Relaxed crystal structures

GdPtAs (P-6m2), relaxed in r2SCAN:
{"group": "P-6m2", "cell": {"a": 4.273, "c": 3.93}, "sites": [["Gd", "1a", 0, 0, 0], ["Pt", "1d", "1/3", "2/3", 0.5], ["As", "1f", "2/3", "1/3", 0.5]]}

GdNiP (P-6m2), relaxed in r2SCAN:
{"group": "P-6m2", "cell": {"a": 3.886, "c": 3.965}, "sites": [["Gd", "1a", 0, 0, 0], ["Ni", "1d", "1/3", "2/3", 0.5], ["P", "1f", "2/3", "1/3", 0.5]]}

LuPdP (Pnma), relaxed in r2SCAN:
{"group": "Pnma", "cell": {"a": 6.79, "b": 3.916, "c": 7.669}, "sites": [["Lu", "4c", 0.0349, 0.25, 0.6866], ["Pd", "4c", 0.1459, 0.25, 0.0612], ["P", "4c", 0.7444, 0.25, 0.1247]]}

ScNiAs (P63/mmc), no spin, relaxed in r2SCAN:
{"group": "P6_3/mmc", "cell": {"a": 3.938, "c": 14.13}, "sites": [["Sc", "2a", 0, 0, 0], ["Sc", "2b", 0, 0, 0.25], ["Ni", "4f", "1/3", "2/3", 0.1435], ["As", "4f", "1/3", "2/3", 0.6178]]}
